Relaxed structures from a DFT study of the reaction SiH3CH3(g) → SiH2CH3* + H* (dissociative adsorption) at the two atoms of one dimer (bare Si and bare Si) on clean Ge(001)-2×1, with its top layer of Si

They can include metastable forms and reference structures, such as a clean host or a free molecule. Learned potentials proposed many of the starting structures, and made any amorphous part.

A slab (CGe96H38Si17), relaxed in r2SCAN+rVV10 with the first 64 atoms held:
152
Lattice="16.001 0 0 0 16.001 0 0 0 27.5" pbc="T T F"
H 2 0.829 6
H 6 0.829 6
H 10.001 0.829 6
H 14.001 0.829 6
H 2 3.171 6
H 6 3.171 6
H 10.001 3.171 6
H 14.001 3.171 6
H 2 4.829 6
H 6 4.829 6
H 10.001 4.829 6
H 14.001 4.829 6
H 2 7.171 6
H 6 7.171 6
H 10.001 7.171 6
H 14.001 7.171 6
H 2 8.83 6
H 6 8.83 6
H 10.001 8.83 6
H 14.001 8.83 6
H 2 11.172 6
H 6 11.172 6
H 10.001 11.172 6
H 14.001 11.172 6
H 2 12.83 6
H 6 12.83 6
H 10.001 12.83 6
H 14.001 12.83 6
H 2 15.172 6
H 6 15.172 6
H 10.001 15.172 6
H 14.001 15.172 6
Ge 2 2 7
Ge 6 2 7
Ge 10.001 2 7
Ge 14.001 2 7
Ge 2 6 7
Ge 6 6 7
Ge 10.001 6 7
Ge 14.001 6 7
Ge 2 10.001 7
Ge 6 10.001 7
Ge 10.001 10.001 7
Ge 14.001 10.001 7
Ge 2 14.001 7
Ge 6 14.001 7
Ge 10.001 14.001 7
Ge 14.001 14.001 7
Ge 0 2 8.414
Ge 4 2 8.414
Ge 8.001 2 8.414
Ge 12.001 2 8.414
Ge 0 6 8.414
Ge 4 6 8.414
Ge 8.001 6 8.414
Ge 12.001 6 8.414
Ge 0 10.001 8.414
Ge 4 10.001 8.414
Ge 8.001 10.001 8.414
Ge 12.001 10.001 8.414
Ge 0 14.001 8.414
Ge 4 14.001 8.414
Ge 8.001 14.001 8.414
Ge 12.001 14.001 8.414
Ge 4.015 0 9.827
Ge 7.927 0.001 9.822
Ge 12.014 0 9.826
Ge 15.924 0 9.821
Ge 4.077 4.001 9.821
Ge 7.985 3.999 9.824
Ge 12.072 4.002 9.824
Ge 15.987 4.001 9.827
Ge 4.016 8 9.825
Ge 7.924 8.001 9.816
Ge 12.012 8 9.824
Ge 15.926 8.001 9.818
Ge 4.079 12 9.821
Ge 7.988 12.001 9.826
Ge 12.073 11.998 9.824
Ge 15.987 12 9.827
Ge 1.957 -0.001 11.121
Ge 9.962 -0.001 11.124
Ge 2.043 4 11.122
Ge 10.034 3.997 11.124
Ge 1.959 7.998 11.116
Ge 9.956 7.999 11.115
Ge 2.044 12.001 11.121
Ge 10.038 11.998 11.13
Ge 13.968 8 11.347
Ge 5.967 0.001 11.355
Ge 13.966 0 11.355
Ge 6.037 4.002 11.354
Ge 14.034 4.002 11.356
Ge 5.968 8 11.351
Ge 6.038 11.999 11.354
Ge 14.035 11.999 11.356
Ge 2.001 2 12.496
Ge 10.001 1.997 12.498
Ge 2.005 6.002 12.495
Ge 9.992 5.998 12.481
Ge 2.009 9.997 12.491
Ge 9.998 9.995 12.491
Ge 2 14 12.497
Ge 9.999 14.002 12.5
Ge 6.005 2.002 12.834
Ge 14.001 2.001 12.835
Ge 6.02 6.002 12.83
Ge 14 6.006 12.83
Ge 6.021 9.999 12.83
Ge 14.003 9.995 12.831
Ge 6.004 14.001 12.831
Ge 14 14 12.833
Ge 0.128 1.894 14.142
Ge 8.133 1.903 14.142
Ge 3.875 2.106 14.139
Ge 11.875 2.113 14.143
Ge 3.888 5.897 14.131
Ge 11.846 5.918 14.086
Ge 0.129 6.106 14.137
Ge 8.141 6.132 14.147
Ge 0.135 9.891 14.134
Ge 8.141 9.871 14.149
Ge 3.888 10.107 14.13
Ge 11.856 10.085 14.105
Ge 3.876 13.896 14.139
Ge 11.873 13.897 14.141
Ge 0.127 14.104 14.142
Ge 8.13 14.104 14.142
Si 1.042 4 14.849
Si 9.041 4.02 14.834
Si 2.986 8.002 14.844
Si 1.045 11.999 14.847
Si 9.035 11.987 14.83
Si 2.962 0.001 14.853
Si 10.962 0.005 14.856
Si 11.017 7.998 15.016
Si 11.263 4.032 15.541
Si 11.252 11.984 15.54
Si 0.738 -0.001 15.579
Si 8.741 0.003 15.569
Si 3.265 4.006 15.571
Si 0.762 7.997 15.569
Si 3.267 11.997 15.57
Si 8.687 8.001 15.671
H 13.793 6.969 16.414
H 13.888 10.038 16.596
H 11.617 8.003 16.675
Si 13.034 7.846 17.327
C 13.734 9.541 17.555
H 14.706 9.455 18.048
H 13.078 10.164 18.165
H 12.681 7.151 18.586

A slab (CGe96H38Si17), relaxed in r2SCAN+rVV10 with the first 64 atoms held:
152
Lattice="16.001 0 0 0 16.001 0 0 0 27.5" pbc="T T F"
H 2 0.829 6
H 6 0.829 6
H 10.001 0.829 6
H 14.001 0.829 6
H 2 3.171 6
H 6 3.171 6
H 10.001 3.171 6
H 14.001 3.171 6
H 2 4.829 6
H 6 4.829 6
H 10.001 4.829 6
H 14.001 4.829 6
H 2 7.171 6
H 6 7.171 6
H 10.001 7.171 6
H 14.001 7.171 6
H 2 8.83 6
H 6 8.83 6
H 10.001 8.83 6
H 14.001 8.83 6
H 2 11.172 6
H 6 11.172 6
H 10.001 11.172 6
H 14.001 11.172 6
H 2 12.83 6
H 6 12.83 6
H 10.001 12.83 6
H 14.001 12.83 6
H 2 15.172 6
H 6 15.172 6
H 10.001 15.172 6
H 14.001 15.172 6
Ge 2 2 7
Ge 6 2 7
Ge 10.001 2 7
Ge 14.001 2 7
Ge 2 6 7
Ge 6 6 7
Ge 10.001 6 7
Ge 14.001 6 7
Ge 2 10.001 7
Ge 6 10.001 7
Ge 10.001 10.001 7
Ge 14.001 10.001 7
Ge 2 14.001 7
Ge 6 14.001 7
Ge 10.001 14.001 7
Ge 14.001 14.001 7
Ge 0 2 8.414
Ge 4 2 8.414
Ge 8.001 2 8.414
Ge 12.001 2 8.414
Ge 0 6 8.414
Ge 4 6 8.414
Ge 8.001 6 8.414
Ge 12.001 6 8.414
Ge 0 10.001 8.414
Ge 4 10.001 8.414
Ge 8.001 10.001 8.414
Ge 12.001 10.001 8.414
Ge 0 14.001 8.414
Ge 4 14.001 8.414
Ge 8.001 14.001 8.414
Ge 12.001 14.001 8.414
Ge 4.014 0 9.827
Ge 7.925 0.001 9.82
Ge 12.015 0 9.825
Ge 15.925 0 9.82
Ge 4.078 4 9.82
Ge 7.986 3.999 9.825
Ge 12.073 4.002 9.823
Ge 15.988 4.001 9.826
Ge 4.015 8.001 9.826
Ge 7.925 8.001 9.818
Ge 12.012 8.001 9.825
Ge 15.926 8.001 9.819
Ge 4.078 12 9.821
Ge 7.987 12.001 9.827
Ge 12.072 11.998 9.825
Ge 15.986 12 9.827
Ge 1.958 0 11.121
Ge 9.96 0 11.119
Ge 2.045 3.999 11.12
Ge 10.037 4 11.126
Ge 1.958 8 11.119
Ge 9.956 8.003 11.119
Ge 2.043 12.002 11.121
Ge 10.037 11.998 11.13
Ge 13.968 8.001 11.348
Ge 5.966 0 11.355
Ge 13.967 0.001 11.353
Ge 6.036 4.001 11.353
Ge 14.035 4.001 11.354
Ge 5.968 8 11.352
Ge 6.037 11.997 11.355
Ge 14.034 11.998 11.356
Ge 2.001 2 12.496
Ge 10 1.996 12.495
Ge 2.005 6.001 12.493
Ge 9.997 6.002 12.487
Ge 2.005 10 12.493
Ge 9.999 9.999 12.498
Ge 2.001 14.001 12.496
Ge 9.996 14.005 12.493
Ge 6.003 2.001 12.833
Ge 14.003 2.001 12.833
Ge 6.016 6 12.828
Ge 14.003 6.005 12.827
Ge 6.019 9.998 12.834
Ge 14 9.995 12.834
Ge 6.003 13.999 12.831
Ge 14.004 14.001 12.829
Ge 0.129 1.892 14.142
Ge 8.132 1.899 14.139
Ge 3.875 2.105 14.139
Ge 11.876 2.11 14.138
Ge 3.885 5.895 14.133
Ge 11.857 5.914 14.094
Ge 0.13 6.101 14.133
Ge 8.137 6.127 14.143
Ge 0.13 9.89 14.137
Ge 3.884 10.104 14.132
Ge 11.856 10.087 14.113
Ge 3.876 13.894 14.139
Ge 11.874 13.904 14.127
Ge 0.128 14.104 14.14
Ge 8.131 14.102 14.139
Ge 8.141 9.868 14.155
Si 1.043 3.997 14.85
Si 9.039 4.016 14.83
Si 2.98 7.998 14.849
Si 1.041 11.997 14.849
Si 9.036 11.986 14.833
Si 2.963 -0.001 14.852
Si 10.962 0.005 14.852
Si 11.017 7.995 15.021
Si 11.26 4.025 15.537
Si 11.257 12.002 15.536
Si 8.741 0 15.568
Si 3.266 4.003 15.572
Si 0.753 7.993 15.565
Si 3.264 11.995 15.571
Si 0.739 15.998 15.579
Si 8.689 7.989 15.665
H 11.815 7.778 16.554
H 13.703 10.153 16.93
H 14.409 8.673 17.607
C 13.638 9.433 17.748
Si 11.953 8.679 17.828
H 10.831 9.634 17.792
H 13.845 9.963 18.681
H 11.772 7.657 18.883

A slab (CGe96H38Si17), relaxed in r2SCAN+rVV10 with the first 64 atoms held:
152
Lattice="16.001 0 0 0 16.001 0 0 0 27.5" pbc="T T F"
H 2 0.829 6
H 6 0.829 6
H 10.001 0.829 6
H 14.001 0.829 6
H 2 3.171 6
H 6 3.171 6
H 10.001 3.171 6
H 14.001 3.171 6
H 2 4.829 6
H 6 4.829 6
H 10.001 4.829 6
H 14.001 4.829 6
H 2 7.171 6
H 6 7.171 6
H 10.001 7.171 6
H 14.001 7.171 6
H 2 8.83 6
H 6 8.83 6
H 10.001 8.83 6
H 14.001 8.83 6
H 2 11.172 6
H 6 11.172 6
H 10.001 11.172 6
H 14.001 11.172 6
H 2 12.83 6
H 6 12.83 6
H 10.001 12.83 6
H 14.001 12.83 6
H 2 15.172 6
H 6 15.172 6
H 10.001 15.172 6
H 14.001 15.172 6
Ge 2 2 7
Ge 6 2 7
Ge 10.001 2 7
Ge 14.001 2 7
Ge 2 6 7
Ge 6 6 7
Ge 10.001 6 7
Ge 14.001 6 7
Ge 2 10.001 7
Ge 6 10.001 7
Ge 10.001 10.001 7
Ge 14.001 10.001 7
Ge 2 14.001 7
Ge 6 14.001 7
Ge 10.001 14.001 7
Ge 14.001 14.001 7
Ge 0 2 8.414
Ge 4 2 8.414
Ge 8.001 2 8.414
Ge 12.001 2 8.414
Ge 0 6 8.414
Ge 4 6 8.414
Ge 8.001 6 8.414
Ge 12.001 6 8.414
Ge 0 10.001 8.414
Ge 4 10.001 8.414
Ge 8.001 10.001 8.414
Ge 12.001 10.001 8.414
Ge 0 14.001 8.414
Ge 4 14.001 8.414
Ge 8.001 14.001 8.414
Ge 12.001 14.001 8.414
Ge 4.017 0 9.826
Ge 7.928 0 9.821
Ge 12.014 0 9.825
Ge 15.925 0 9.821
Ge 4.079 4.001 9.822
Ge 7.985 4 9.826
Ge 12.072 4.002 9.824
Ge 15.987 4.001 9.827
Ge 4.017 8 9.827
Ge 7.925 8 9.817
Ge 12.011 8 9.824
Ge 15.925 8 9.818
Ge 4.078 12 9.822
Ge 7.985 12.002 9.826
Ge 12.072 11.999 9.823
Ge 15.987 12.001 9.827
Ge 1.959 -0.001 11.119
Ge 9.962 -0.001 11.124
Ge 2.043 4.001 11.122
Ge 10.036 4.001 11.127
Ge 1.958 8 11.117
Ge 9.956 7.999 11.117
Ge 2.043 12.001 11.122
Ge 10.035 12.002 11.126
Ge 13.967 8 11.346
Ge 5.969 0 11.355
Ge 13.966 -0.001 11.353
Ge 6.038 4.004 11.358
Ge 14.034 4.001 11.352
Ge 5.969 8 11.353
Ge 6.037 11.997 11.357
Ge 14.034 12 11.352
Ge 2.003 1.999 12.492
Ge 10.002 1.998 12.496
Ge 2.003 6.003 12.495
Ge 9.997 6.001 12.491
Ge 2.003 9.998 12.492
Ge 9.995 10.001 12.485
Ge 2.002 14.002 12.495
Ge 10.002 14.003 12.5
Ge 6.007 2.001 12.833
Ge 14 2 12.831
Ge 6.021 6.005 12.837
Ge 14 6.003 12.825
Ge 6.019 9.996 12.836
Ge 14 9.997 12.825
Ge 6.007 14 12.832
Ge 14 14 12.831
Ge 0.128 1.896 14.133
Ge 8.135 1.903 14.14
Ge 3.877 2.102 14.134
Ge 11.875 2.106 14.138
Ge 3.883 5.901 14.135
Ge 11.857 5.91 14.098
Ge 0.125 6.105 14.134
Ge 0.126 9.897 14.132
Ge 3.881 10.1 14.133
Ge 11.854 10.093 14.09
Ge 3.878 13.898 14.137
Ge 11.877 13.892 14.143
Ge 0.127 14.105 14.135
Ge 8.133 14.1 14.143
Ge 8.144 6.132 14.156
Ge 8.144 9.872 14.151
Si 1.041 4.001 14.845
Si 9.043 4.017 14.839
Si 1.041 12 14.846
Si 9.042 11.986 14.838
Si 2.964 -0.001 14.854
Si 10.967 -0.001 14.856
Si 2.967 8 14.86
Si 11.026 8.002 14.999
Si 11.266 4.019 15.544
Si 11.264 11.977 15.545
Si 0.739 0 15.565
Si 8.744 0.001 15.563
Si 3.263 4.003 15.56
Si 0.734 8.001 15.567
Si 3.263 11.997 15.561
Si 8.708 8.004 15.669
H 11.919 8.062 16.481
Si 11.65 7.863 18.008
H 10.852 6.627 18.118
H 13.893 6.884 18.284
H 10.894 9.067 18.404
H 13.944 8.643 18.461
C 13.368 7.747 18.695
H 13.328 7.638 19.782
